Relaxed structures: amorphous Sb23Ge14As5S58

A learned potential made each cell by melting and quenching, and DFT then relaxed it at 0 K.

A cell of the glass, with its volume free (5 As, 14 Ge, 58 S and 23 Sb atoms), relaxed in r2SCAN+rVV10:
100
Lattice="13.8165 0 0 0 13.8165 0 0 0 13.8165" pbc="T T T"
Sb 10.497 4.777 0.032
S 11.633 11.708 0.138
Ge 12.338 0.044 0.268
Sb 4.992 12.892 0.539
S 10.589 1.389 0.783
Sb 0.344 2.918 0.983
S 4.732 5.258 1
S 7.439 12.783 1.027
Ge 4.105 3.14 1.101
S 0.291 0.48 1.537
S 8.189 5.684 1.492
S 8.524 9.22 1.654
S 5.738 1.76 1.83
S 1.841 9.04 1.926
Sb 6.735 7.56 2.225
Sb 2.19 6.499 2.313
Ge 11.629 11.125 2.306
S 11.881 8.921 2.435
S 2.327 3.172 2.475
Ge 8.022 11.217 2.504
S 3.622 12.413 2.562
Ge 10.656 2.093 2.943
S 11.595 4.098 2.967
Sb 4.096 10.063 2.977
S 13.584 11.732 3.178
S 9.913 12 3.427
S 8.528 2.67 3.51
S 0.007 6.326 3.498
Sb 0.08 9.337 3.867
Sb 5.167 1.398 4.228
S 6.546 11.356 4.181
S 3.704 6.741 4.285
S 11.553 0.619 4.395
S 7.167 7.189 4.594
S 5.22 3.787 4.823
As 13.484 1.612 4.937
Sb 9.471 8.189 4.891
Sb 10.146 4.848 5.013
S 2.836 10.287 5.103
As 1.133 13.436 5.117
As 7.768 1.29 5.165
Sb 0.583 5.368 5.706
Ge 3.072 8.17 5.898
Sb 7.545 10.085 6.114
S 12.457 10.373 6.339
Ge 6.728 3.216 6.45
S 12.093 5.861 6.51
S 2.299 0.838 6.712
S 1.113 7.545 6.79
S 9.123 11.856 6.843
Ge 13.686 12.163 6.846
S 8.046 4.827 7.155
Ge 12.829 1.662 7.307
S 10.775 2.53 7.328
S 9.71 8.148 7.438
S 4.603 8.48 7.421
As 3.669 4.691 7.616
S 5.006 12.513 7.761
Sb 10.562 10.379 8.091
S 1.568 11.293 8.054
Ge 2.879 13.12 8.243
As 5.084 2.68 8.296
S 12.539 13.458 8.279
S 8.086 0.814 8.641
S 0.077 3.185 8.574
Sb 5.426 6.377 8.575
Sb 11.713 4.343 8.683
S 7.159 10.08 9.626
S 3.322 5.649 9.678
Ge 5.553 11.605 9.728
Sb 8.505 3.06 9.752
S 6.093 3.701 10.036
Sb 1.323 8.292 9.973
S 13.562 6.401 10.051
S 2.618 0.27 10.219
S 3.711 10.431 10.273
Ge 8.119 0.041 10.695
Sb 8.142 7.211 10.735
S 13.298 9.764 10.862
Sb 0.651 12.621 10.934
S 9.656 12.284 11.02
S 6.031 13.127 11.29
S 9.133 5.175 11.732
S 9.749 8.781 11.73
S 8.515 1.794 11.945
Sb 8.116 10.596 11.94
S 12.877 0.514 11.955
Sb 1.564 2.877 12.199
S 12.272 3.869 12.173
Ge 13.475 5.727 12.185
S 6.283 7.109 12.389
S 2.273 8.354 12.444
Ge 3.243 10.437 12.437
S 3.841 2.268 12.899
S 1.733 5.289 12.893
S 1.83 12.017 13.121
Sb 13.755 9.278 13.274
Sb 6.863 4.894 13.365
S 12.546 7.132 13.618
S 5.006 10.372 13.751

A cell of the glass, with its volume free (5 As, 14 Ge, 58 S and 23 Sb atoms), relaxed in r2SCAN+rVV10:
100
Lattice="14.1501 0 0 0 14.1501 0 0 0 14.1501" pbc="T T T"
Sb 7.987 10.054 0.199
S 9.105 12.239 0.435
S 11.33 6.602 0.464
Sb 12.458 11.397 0.49
Sb 4.13 6.483 0.58
S 7.824 6.447 0.668
S 1.925 11.018 0.84
S 4.853 8.792 0.928
S 6.647 0.674 1.091
S 1.814 7.277 1.092
Ge 5.072 13.287 1.419
Ge 2.781 9.175 1.719
S 13.176 13.354 1.868
Sb 9.76 3.433 1.971
S 12.221 3.368 2.059
S 9.243 9.234 2.089
Sb 4.005 3.385 2.308
Sb 9.727 6.338 2.33
S 5.98 11.47 2.333
As 13.228 9.73 2.466
S 3.315 14.014 2.569
S 4.715 5.681 2.851
Sb 10.896 10.93 2.861
S 1.76 3.377 3.353
Sb 0.218 11.928 3.508
Sb 7.542 12.798 3.828
S 2.643 9.545 3.902
S 5.473 2.418 4.028
S 9.447 2.944 4.351
Ge 4.299 0.587 4.468
S 12.611 1.3 4.636
S 12.068 5.748 4.682
Sb 1.89 7.358 4.815
S 10.552 9.029 5.084
S 7.926 10.72 5.052
S 5.651 13.274 5.424
Ge 2.129 3.01 5.51
Ge 10.3 4.617 5.547
S 12.915 11.786 5.622
S 8.847 6.274 5.839
S 2.567 0.828 5.873
Ge 12.039 7.686 5.919
Sb 5.2 9.259 5.913
S 14.129 8.51 6
Ge 12.114 13.764 6.04
S 9.886 13.565 6.216
S 3.703 4.348 6.293
Ge 12.819 2.399 6.565
S 0.419 3.769 6.735
S 3.466 7.655 6.668
Sb 9.651 11.143 6.822
S 1.976 11.096 6.92
Sb 6.874 5.89 7.282
S 11.089 3.604 7.383
S 6.758 8.337 7.624
Sb 4.289 11.381 7.819
S 13.015 0.609 7.887
Sb 6.732 0.613 8.148
S 11.286 7.576 8.079
S 7.418 11.681 8.093
Sb 3.736 3.319 8.567
Ge 1.557 9.748 8.64
S 6.155 2.945 8.708
As 1.091 7.319 8.865
S 8.274 5.655 9.295
S 13.962 10.968 9.438
Ge 12.943 7.628 9.568
S 9.71 1.667 9.73
S 3.544 9.865 9.7
S 4.263 5.405 9.827
Ge 7.578 12.194 10.234
Sb 11.961 2.442 10.444
Sb 7.777 8.673 10.543
S 6.518 14.075 10.563
S 0.933 3.508 10.829
Sb 6.499 4.826 10.804
As 12.926 9.719 10.944
S 9.724 12.205 10.894
S 12.336 5.978 11.005
S 3.851 1.49 11.265
As 1.809 7.29 11.256
Ge 10.079 0.212 11.355
S 6.473 10.621 11.381
S 12.306 0.262 11.584
S 1.586 12.657 11.742
Ge 0.22 5.439 11.791
S 6.338 7.215 11.838
S 0.522 8.973 12.272
S 9.546 9.014 12.497
Ge 2.931 0.03 12.64
Sb 2.691 3.298 12.578
S 11.173 3.507 12.614
Sb 2.753 10.681 12.661
Sb 9.485 6.514 13.024
S 9.171 1.054 13.246
S 4.534 12.749 13.418
As 7.643 13.598 13.516
S 0.328 4.803 13.935
S 1.928 1.431 14.035
Sb 12.975 2.678 14.012

A cell of the glass, with its volume free (5 As, 14 Ge, 58 S and 23 Sb atoms), relaxed in r2SCAN+rVV10:
100
Lattice="14.0572 0 0 0 14.0572 0 0 0 14.0572" pbc="T T T"
Ge 3.451 7.284 0.52
S 9.517 9.675 0.569
S 11.391 4.574 0.905
As 13.29 5.889 0.92
S 1.322 11.764 0.984
As 5.6 2.764 1.141
S 1.507 8.245 1.116
S 13.492 0.999 1.176
S 7.198 1.077 1.219
S 3.196 5.213 1.206
S 7.141 4.372 1.447
Ge 5.894 13.298 1.504
S 4.939 8.593 1.586
S 7.143 11.502 1.943
Sb 12.389 8.231 2.088
Ge 6.555 7.328 2.668
Sb 2.618 0.925 2.773
S 14.028 4.875 2.788
S 9.967 2.716 3.114
Sb 1.87 6.377 3.157
S 4.521 13.428 3.236
S 10.756 6.969 3.446
S 5.177 5.554 3.765
Sb 7.551 4.559 3.937
S 12.087 12.883 3.902
S 13.929 8.372 4.045
S 8.615 13.456 3.997
S 3.299 2.722 4.292
S 1.442 13.455 4.322
S 13.52 2.288 4.469
Ge 8.797 1.508 4.59
S 6.753 2.374 4.687
S 9.734 10.265 4.734
S 3.058 9.866 4.759
Sb 5.379 10.697 4.78
Ge 13.487 0.121 5.002
Sb 11.425 3.447 5.004
S 6.479 8.444 4.997
Sb 12.305 7.051 5.346
Sb 10.28 12.532 5.55
Sb 4.749 6.841 5.857
S 9.269 6.953 6.302
S 10.118 1.833 6.395
S 0.104 10.982 6.388
Sb 2.319 2.201 6.468
S 1.937 4.673 6.599
Ge 2.312 10.94 6.578
Sb 10.571 9.034 6.692
S 3.468 12.812 6.901
S 6.301 5.235 6.967
S 7.119 13.209 7.011
S 13.258 0.38 7.209
Sb 5.451 11.477 7.634
S 4.518 2.192 7.714
Ge 7.721 6.677 7.878
S 12.778 4.45 8.342
S 2.935 9.609 8.302
Sb 13.196 12.233 8.33
As 0.079 7.908 8.482
Ge 0.957 4.66 8.588
S 6.714 8.512 8.596
Sb 11.798 6.603 9.081
Ge 7.695 13.74 9.095
S 7.663 1.916 9.374
S 9.736 12.889 9.415
Ge 3.801 2.999 9.629
S 1.167 12.725 9.599
S 1.536 2.842 9.747
S 1.464 6.549 9.65
Sb 9.914 2.739 9.834
S 8.399 5.759 9.795
S 4.416 5.108 10.004
Ge 1.78 10.627 9.963
As 11.195 0.38 10.134
S 13.88 9.456 10.12
S 6.167 12.813 10.408
Sb 7.256 7.634 10.914
S 9.164 9.215 11.012
S 4.427 1.927 11.503
Sb 12.728 5.93 11.699
S 3.004 10.556 11.784
S 12.8 2.366 11.89
As 3.479 5.047 12.154
S 9.368 3.117 12.276
Sb 6.87 0.135 12.388
S 3.931 7.255 12.392
Sb 5.786 3.719 12.583
S 12.699 12.586 12.684
S 1.791 0.53 12.826
Sb 11.267 0.595 12.839
S 12.148 8.094 12.8
Ge 10.574 4.905 12.886
Ge 9.943 8.349 12.912
S 8.755 12.705 12.985
S 8.865 6.414 13.236
Sb 1.024 10.109 13.246
S 5.023 12.972 13.545
Sb 0.533 2.488 13.582
Sb 7.47 10.747 13.674
Ge 0.275 13.377 13.95

A cell of the glass, with its volume free (5 As, 14 Ge, 58 S and 23 Sb atoms), relaxed in r2SCAN+rVV10:
100
Lattice="14.1411 0 0 0 14.1411 0 0 0 14.1411" pbc="T T T"
S 0.014 8.862 0.159
S 10.994 5.649 0.284
S 11.084 1.989 0.621
S 4.863 11.906 0.704
Ge 12.238 3.855 0.914
Sb 4.508 4.455 0.923
Sb 1.52 2.531 1.061
S 13.619 12.357 1.121
Sb 7.202 11.201 1.227
Ge 5.507 13.979 1.18
Sb 11.251 12.408 1.752
S 7.535 13.583 1.973
As 3.123 9.187 2.131
S 13.854 1.272 2.212
S 1.84 7.305 2.313
As 13.939 8.254 2.402
S 4.228 1.128 2.461
As 5.323 8.133 2.573
Sb 10.651 5.976 2.697
S 11.053 10.211 2.883
Sb 6.85 4.857 3.006
S 9.138 4.057 3.115
S 12.523 4.449 3.076
As 6.011 10.387 3.505
S 0.412 10.001 3.717
S 3.695 5.107 4.091
S 2.076 12.983 4.185
S 12.441 13.035 4.316
Ge 12.56 10.766 4.41
Ge 3.847 0.195 4.479
Sb 0.254 0.515 4.478
S 6.391 2.777 4.511
As 4.7 7.123 4.827
S 6.857 6.416 5.045
Sb 7.813 9.755 5.384
S 5.704 13.499 5.356
Ge 4.492 3.622 5.522
S 8.839 12.051 5.45
S 2.988 1.954 5.62
S 3.762 10.372 5.613
Sb 8.128 2.375 6.266
S 1.698 7.764 6.372
S 12.013 10.037 6.385
S 0.445 4.408 6.586
Sb 1.878 11.073 7.01
S 11.012 0.098 7.235
Sb 13.797 6.671 7.153
Sb 5.584 10.415 7.254
Sb 10.325 11.756 7.366
Sb 5.955 0.726 7.455
S 4.858 4.245 7.598
Sb 7.279 4.818 7.691
S 5.229 8.01 7.799
S 3.047 13.141 7.813
S 0.296 1.257 7.93
S 11.395 3.54 8.019
Ge 3.034 7.945 8.205
Ge 13.602 3.341 8.258
Ge 12.705 0.058 8.648
S 7.354 13.222 8.57
S 13.563 12.139 8.714
S 8.432 9.844 8.781
S 2.303 9.833 9.159
S 9.797 6.481 9.398
S 2.789 6.203 9.513
Sb 10.18 2.296 9.902
S 7.67 3.635 9.897
S 11.978 9.031 9.894
Sb 0.407 6.441 10.032
Ge 9.752 8.608 10.016
Sb 2.503 13.301 10.207
S 0.125 4.035 10.266
S 3.579 1.393 10.425
Ge 12.391 11.165 10.377
S 6.147 6.733 10.61
S 10.524 12.279 10.617
S 12.495 1.106 10.65
Sb 6.355 13.692 10.89
Sb 6.831 9.883 10.973
S 4.454 12.11 11.101
Sb 8.427 5.622 11.306
S 10.711 3.863 11.683
S 13.981 11.36 11.911
S 8.831 8.758 12.035
S 7.629 11.957 12.051
S 9.11 0.742 12.306
Sb 11.282 13.799 12.432
Ge 3.603 1.604 12.662
Ge 5.378 6.922 12.668
S 3.162 7.001 12.94
S 3.298 3.779 12.977
S 5.785 9.062 13.437
S 5.684 1.111 13.479
Ge 9.326 2.863 13.452
Sb 3.266 9.392 13.535
S 1.938 0.559 13.685
S 6.448 5.368 13.837
S 10.849 10.927 13.802
S 14.104 3.895 13.867
Ge 13.056 10.752 13.858

A cell of the glass, with its volume free (5 As, 14 Ge, 58 S and 23 Sb atoms), relaxed in r2SCAN+rVV10:
100
Lattice="14.0915 0 0 0 14.0915 0 0 0 14.0915" pbc="T T T"
S 6.704 1.923 0.084
Ge 1.46 1.328 0.332
Ge 0.449 8.165 0.343
S 3.646 8.227 0.274
Sb 13.307 11.451 0.26
S 1.873 13.25 0.642
S 0.981 5.857 0.724
Ge 3.154 6.09 0.675
S 7.134 5.24 1.144
Ge 7.409 0.071 1.153
S 12.189 8.144 1.369
S 11.114 11.645 1.405
S 8.865 8.029 1.501
Sb 13.458 3.22 1.91
S 5.411 13.446 1.889
S 1.731 2.507 2.216
Sb 5.57 3.618 2.172
S 10.658 4.854 2.429
S 7.849 10.854 2.603
Sb 5.21 8.101 2.741
Sb 3.305 10.627 2.699
S 8.886 0.233 2.803
S 4.058 5.849 2.779
As 2.129 13.207 2.898
S 12.263 1.326 3.078
Sb 11.832 9.997 3.051
As 9.195 9.164 3.359
S 0.054 12.447 3.375
Sb 8.511 5.439 3.65
S 7.167 3.424 4.03
As 8.288 12.589 4.11
Ge 5.844 13.07 4.077
S 1.758 9.431 4.209
Ge 11.624 5.017 4.446
S 12.327 7.133 4.712
S 13.605 3.993 4.852
As 4.536 11.209 5.006
S 5.207 0.9 5.111
Ge 12.878 1.864 5.13
S 5.644 7.49 5.22
Sb 0.784 11.323 5.446
S 9.914 4.53 5.705
S 2.923 12.538 5.859
S 0.316 0.537 6.052
S 2.181 5.735 6.175
Sb 7.322 9.022 6.159
S 8.584 0.435 6.301
S 11.189 12.238 6.562
Sb 4.575 3.96 6.678
S 11.435 1.882 6.839
Ge 6.499 0.859 6.921
Ge 12.41 7.323 6.965
S 0.026 8.697 7.133
Sb 3.585 7.408 7.411
Sb 8.598 6.765 7.568
Ge 9.361 12.879 7.645
Sb 12.641 14.036 7.745
S 6.542 2.86 7.819
S 10.597 8.278 7.794
Ge 1.084 5.324 8.098
S 12.931 5.476 8.122
S 5.318 5.79 8.11
S 6.144 9.882 8.185
S 5.814 13.509 8.525
As 3.252 2.439 8.575
S 2.35 10.315 8.629
Ge 7.273 11.763 8.595
S 1.118 3.17 8.69
S 9.983 4.409 9.293
S 2.199 6.624 9.503
Sb 0.391 9.081 9.595
S 10.192 13.666 9.566
S 12.722 10.923 9.674
S 7.907 7.347 9.88
S 1.179 13.579 10.034
Sb 8.633 1.417 10.269
S 4.298 3.377 10.347
Sb 2.946 11.887 10.398
Ge 8.739 5.518 10.81
S 7.654 11.486 10.773
Ge 13.904 12.128 11.073
Sb 11.515 3.94 11.169
S 7.294 4.074 11.748
Sb 6.879 13.612 11.799
Sb 2.482 3.806 11.924
S 10.334 1.889 12.01
S 1.416 10.779 12.017
Sb 5.075 8.783 12.349
S 10.301 5.758 12.425
S 13.399 7.628 12.45
S 12.607 13.045 12.588
S 2.944 1.581 12.807
S 7.141 7.659 12.911
Sb 11.714 9.218 13.221
S 4.278 4.851 13.322
S 8.453 13.052 13.637
S 13.498 1.984 13.831
Sb 8.559 3.643 13.843
S 5.719 10.654 13.762
Sb 8.099 9.749 13.86

A cell of the glass, with its volume free (5 As, 14 Ge, 58 S and 23 Sb atoms), relaxed in r2SCAN+rVV10:
100
Lattice="14.0305 0 0 0 14.0305 0 0 0 14.0305" pbc="T T T"
S 6.365 12.589 0.126
Sb 11.996 10.206 0.463
S 10.93 7.297 0.617
S 3.626 2.397 0.724
S 9.79 13.261 0.913
Sb 1.67 10.413 1.119
Sb 10.944 2.535 1.307
S 8.225 9.864 1.426
S 0.342 6.352 1.459
S 7.087 1.595 1.588
Ge 7.668 13.475 1.606
Sb 8.725 7.425 1.715
S 3.96 6.937 1.787
Sb 4.281 13.112 1.801
Ge 1.876 7.879 2.02
As 4.217 10.422 2.099
S 9.523 4.197 2.437
S 13.553 10.383 2.45
S 1.731 13.389 2.516
S 6.112 4.593 2.734
S 13.008 2.718 2.766
Sb 3.873 3.592 2.911
Ge 8.343 10.704 3.472
Sb 7.744 2.881 3.563
S 10.125 7.495 3.704
S 7.29 12.665 3.676
S 10.509 11.03 3.941
S 4.594 1.547 4.065
S 1.681 7.919 4.27
S 10.229 0.869 4.357
Sb 13.211 8.086 4.402
Ge 11.983 2.218 4.69
Sb 13.558 5.187 4.694
S 7.222 9.394 4.933
Sb 1.682 12.796 4.852
S 3.803 11.444 4.971
Sb 5.436 6.479 5.289
Ge 8.771 7.856 5.426
Sb 11.078 12.814 5.541
S 11.442 4.194 5.562
S 13.516 1.11 5.867
Sb 2.997 1.243 5.922
S 7.747 6.007 6.07
S 4.722 4.409 6.477
S 13.642 6.857 6.633
S 10.204 8.713 6.88
S 9.129 12.551 7.027
Ge 4.247 12.098 7.053
S 4.803 0.206 7.201
S 4.636 7.741 7.299
S 13.129 10.57 7.293
Sb 1.378 9.688 7.426
S 6.032 10.931 7.764
Sb 11.483 6.888 7.981
S 2.3 11.879 8.149
Ge 4.171 5.77 8.172
S 10.669 1.717 8.276
Sb 13.1 1.215 8.382
S 13.48 3.639 8.381
S 1.998 5.85 8.62
Ge 9.708 13.797 8.8
Sb 12.513 9.266 9.407
Ge 1.361 3.913 9.5
S 2.874 2.29 9.564
S 7.879 7.545 9.668
S 0.882 8.948 9.748
S 7.727 0.089 9.77
Ge 5.544 10.78 9.928
Sb 8.981 9.784 9.99
S 11.112 12.443 9.953
S 5.256 5.329 10.089
S 4.367 8.909 10.39
S 4.452 12.556 10.582
Sb 7.527 2.401 10.689
Ge 5.955 7.359 10.77
S 11.95 6.661 10.95
S 1.125 13.446 11.042
S 7.253 10.837 11.306
S 12.665 1.246 11.534
Sb 11.241 3.243 11.607
S 0.852 3.987 11.673
Ge 2.547 2.481 11.833
Sb 2.562 11.568 11.782
S 5.632 1.53 12.007
Ge 11.426 13.433 12.008
S 9.978 9.426 12.215
Sb 10.021 6.97 12.315
S 2.654 6.938 12.38
As 9.107 2.194 12.826
As 9.118 13.735 12.82
As 4.581 3.37 12.926
As 1.383 0.542 12.989
S 6.222 7.03 12.975
S 13.727 9.243 12.984
Sb 0.203 6.797 13.07
S 12.808 12.381 13.388
S 3.337 13.391 13.422
Ge 4.195 7.714 13.745
S 12.023 4.103 13.774
S 4.4 9.964 13.886
